Crystal record: BiSb3S3 (R-3m)

This crystal was derived from BiSb3Te3 (R-3m; itself a constructed crystal) by replacing Te by S.

Method
We optimised the atoms and lattice with plane-wave r2SCAN+D3(BJ) in our DFT code, keeping the symmetry. For comparison we relaxed it with rVV10 (our DFT code).

Computing times, on virtual CPUs of a shared AMD EPYC server
Method | k-points | One run
r2SCAN+D3(BJ) (our DFT code) | 8×8×8 | 2.3 min on 2 CPUs
r2SCAN+D3(BJ) (VASP) | 8×8×8 | not given
rVV10 (our DFT code) | 8×8×8 | 1.8 min on 2 CPUs
r2SCAN+rVV10 (VASP) | 8×8×8 | not given
HISS (our DFT code) | 5×5×5 | 2.3 min on 8 CPUs
HSE06+D3(BJ) (our DFT code) | 5×5×5 | 2.3 min on 8 CPUs
One run is the wall time to compute the 14-atom cell from scratch, at fixed geometry with those k-points, plus any analysis of its bands, orbitals and charges, which differs between methods.

The formation energy's elemental references include the S8 molecule. The density of states is a broadened average over interpolated bands, and can be 20% or more from the value at the Fermi level itself.

Structure
Trigonal, R-3m (No. 166, hexagonal axes), with a = 4.062 Å, c = 79.262 Å
Sb 6c (0, 0, 0.1834), 6c (0, 0, 0.2537), 6c (0, 0, 0.4630)
S 6c (0, 0, 0.0967), 6c (0, 0, 0.3160), 6c (0, 0, 0.3916)
Bi 6c (0, 0, 0.0349)

Properties
Property | Method and value
Formation energy (eV/atom) | r2SCAN+D3(BJ) gives −0.267, rVV10 gives −0.294
Volume per atom (Å³) | r2SCAN+D3(BJ) gives 26.97, rVV10 gives 27.99
Density of states within 0.4 eV of E_F (states/eV per atom) | r2SCAN+D3(BJ) gives 0.08, rVV10 gives 0.12

It has no band gap in r2SCAN+D3(BJ).